Relaxed structures: Pb(001) on LaAlO3(11−20) (rhombohedral perovskite structure)

The metal film is strained to fit the substrate, and the learned potential PET-MAD placed it. DFT then relaxed the substrate's upper half and the film's two nearest planes, with the rest of the film rigid.

The strained film alone (40 Pb atoms), relaxed in r2SCAN+rVV10:
40
Lattice="-7.5637 0 0 0.0408 -16.0306 0 0 0 31.2924" pbc="T T F"
Pb -3.84 -15.355 18.118
Pb -0.816 -13.779 18.103
Pb -5.37 -12.216 18.14
Pb -6.89 -8.97 18.143
Pb -3.842 -7.416 18.142
Pb -0.811 -5.817 18.145
Pb -5.362 -4.139 18.138
Pb -2.369 -2.56 18.101
Pb -6.909 -1.006 18.123
Pb -2.35 -10.577 18.167
Pb -6.122 -14.602 20.422
Pb -3.103 -4.977 20.432
Pb -0.089 -3.377 20.428
Pb -4.626 -1.772 20.42
Pb -1.616 -0.17 20.421
Pb -3.093 -12.988 20.451
Pb -0.067 -11.399 20.46
Pb -4.614 -9.783 20.465
Pb -1.584 -8.187 20.468
Pb -6.118 -6.582 20.454
Pb -3.84 -15.398 23.133
Pb -0.819 -13.795 23.133
Pb -5.361 -12.192 23.133
Pb -2.34 -10.589 23.133
Pb -6.882 -8.986 23.133
Pb -3.861 -7.383 23.133
Pb -0.839 -5.78 23.133
Pb -5.381 -4.177 23.133
Pb -2.36 -2.574 23.133
Pb -6.902 -0.971 23.133
Pb -6.111 -14.597 25.61
Pb -3.09 -12.994 25.61
Pb -0.068 -11.391 25.61
Pb -4.611 -9.788 25.61
Pb -1.589 -8.185 25.61
Pb -6.132 -6.581 25.61
Pb -3.11 -4.978 25.61
Pb -0.089 -3.375 25.61
Pb -4.631 -1.772 25.61
Pb -1.61 -0.169 25.61

The substrate's slab alone (24 Al, 24 La and 72 O atoms), relaxed in r2SCAN+rVV10:
120
Lattice="-7.5637 0 0 0.0408 -16.0306 0 0 0 31.2924" pbc="T T F"
O -3.765 -14.36 5.5
O -7.512 -12.362 5.5
O -3.779 -9.016 5.5
O -7.526 -7.019 5.5
O -3.793 -3.673 5.5
O -7.539 -1.675 5.5
La -1.857 -13.361 6.418
O -1.864 -10.689 6.412
La -1.871 -8.017 6.418
O -1.878 -5.346 6.412
La -1.884 -2.674 6.418
O -1.891 -0.002 6.412
La -5.639 -13.361 6.457
O -5.646 -10.688 6.539
La -5.652 -8.018 6.457
O -5.66 -5.345 6.539
La -5.666 -2.674 6.457
O -5.673 -0.001 6.539
Al -3.723 -15.815 6.594
Al 0.009 -10.907 6.594
Al -3.737 -10.471 6.594
Al -0.005 -5.563 6.594
Al -3.751 -5.128 6.594
Al -0.018 -0.22 6.594
O -0.016 -14.601 7.616
O -3.7 -12.12 7.615
O -0.029 -9.258 7.616
O -3.713 -6.776 7.615
O -0.043 -3.914 7.616
O -3.727 -1.433 7.615
O -3.678 -14.834 8.091
O -0.037 -11.887 8.091
O -3.692 -9.49 8.091
O -0.05 -6.543 8.091
O -3.705 -4.147 8.091
O -0.064 -1.2 8.091
O -5.639 -13.36 9.063
O -5.653 -8.016 9.063
O -5.666 -2.672 9.063
Al -7.517 -13.366 9.187
Al -3.761 -13.354 9.187
La -5.646 -10.688 9.209
La -1.864 -10.688 9.22
Al -7.531 -8.022 9.187
Al -3.774 -8.01 9.187
La -5.66 -5.345 9.209
La -1.877 -5.345 9.22
Al -7.544 -2.679 9.187
Al -3.788 -2.667 9.187
La -5.673 -0.001 9.209
La -1.891 -0.001 9.22
O -1.857 -13.359 9.293
O -1.871 -8.016 9.293
O -1.885 -2.672 9.293
O -7.421 -14.769 10.464
O -3.857 -11.948 10.464
O -7.434 -9.426 10.464
O -3.871 -6.605 10.464
O -7.448 -4.082 10.464
O -3.884 -1.261 10.464
O -3.85 -14.62 10.614
O -7.427 -12.098 10.614
O -3.864 -9.277 10.614
O -7.441 -6.754 10.614
O -3.878 -3.933 10.614
O -7.455 -1.411 10.614
O -1.864 -10.688 11.786
O -1.878 -5.344 11.786
O -1.891 -0.001 11.786
Al -3.754 -16.025 11.891
La -5.639 -13.36 11.869
La -1.858 -13.36 11.858
Al -7.524 -10.694 11.891
Al -3.768 -10.682 11.891
La -5.653 -8.017 11.869
La -1.871 -8.017 11.858
Al -7.537 -5.35 11.891
Al -3.781 -5.338 11.891
La -5.666 -2.673 11.869
La -1.885 -2.673 11.858
Al -7.551 -0.007 11.891
O -5.646 -10.688 12.015
O -5.659 -5.344 12.015
O -5.673 0 12.015
O -0.03 -14.558 12.986
O -3.685 -12.162 12.986
O -0.044 -9.214 12.986
O -3.699 -6.819 12.986
O -0.057 -3.871 12.986
O -3.712 -1.475 12.986
O -3.692 -14.791 13.462
O -0.022 -11.929 13.462
O -3.706 -9.448 13.462
O -0.035 -6.585 13.462
O -3.72 -4.104 13.462
O -0.049 -1.242 13.462
Al 0.016 -13.579 14.483
O -5.639 -13.361 14.538
Al -3.731 -13.142 14.483
Al 0.002 -8.235 14.483
O -5.653 -8.018 14.538
Al -3.744 -7.799 14.483
Al -0.011 -2.891 14.483
O -5.666 -2.674 14.538
Al -3.758 -2.455 14.483
La -5.646 -10.688 14.621
La -5.66 -5.345 14.621
La -5.673 -0.001 14.621
O -1.857 -13.36 14.664
La -1.864 -10.689 14.659
O -1.871 -8.016 14.664
La -1.878 -5.346 14.659
O -1.885 -2.672 14.664
La -1.891 -0.002 14.659
O -7.506 -15.033 15.577
O -3.773 -11.688 15.577
O -7.52 -9.69 15.577
O -3.786 -6.345 15.577
O -7.534 -4.346 15.577
O -3.8 -1.001 15.577

The strained film alone (40 Pb atoms), relaxed in r2SCAN+rVV10:
40
Lattice="-7.5637 0 0 0.0408 -16.0306 0 0 0 31.2924" pbc="T T F"
Pb -3.843 -15.437 17.599
Pb -0.822 -13.834 17.599
Pb -5.364 -12.231 17.599
Pb -2.343 -10.628 17.599
Pb -6.885 -9.024 17.599
Pb -3.864 -7.421 17.599
Pb -0.842 -5.818 17.599
Pb -5.384 -4.215 17.599
Pb -2.363 -2.612 17.599
Pb -6.905 -1.009 17.599
Pb -6.114 -14.635 19.922
Pb -3.093 -13.032 19.922
Pb -0.071 -11.429 19.922
Pb -4.614 -9.826 19.922
Pb -1.592 -8.223 19.922
Pb -6.135 -6.62 19.922
Pb -3.113 -5.017 19.922
Pb -0.092 -3.414 19.922
Pb -4.634 -1.811 19.922
Pb -1.613 -0.208 19.922
Pb -3.843 -15.434 22.638
Pb -0.821 -13.83 22.638
Pb -5.364 -12.227 22.638
Pb -2.342 -10.624 22.638
Pb -6.885 -9.021 22.638
Pb -3.863 -7.418 22.638
Pb -0.842 -5.815 22.638
Pb -5.384 -4.212 22.638
Pb -2.363 -2.609 22.638
Pb -6.905 -1.006 22.638
Pb -6.114 -14.632 25.115
Pb -3.093 -13.029 25.115
Pb -0.071 -11.426 25.115
Pb -4.614 -9.823 25.115
Pb -1.592 -8.22 25.115
Pb -6.135 -6.617 25.115
Pb -3.113 -5.014 25.115
Pb -0.092 -3.411 25.115
Pb -4.634 -1.808 25.115
Pb -1.613 -0.204 25.115
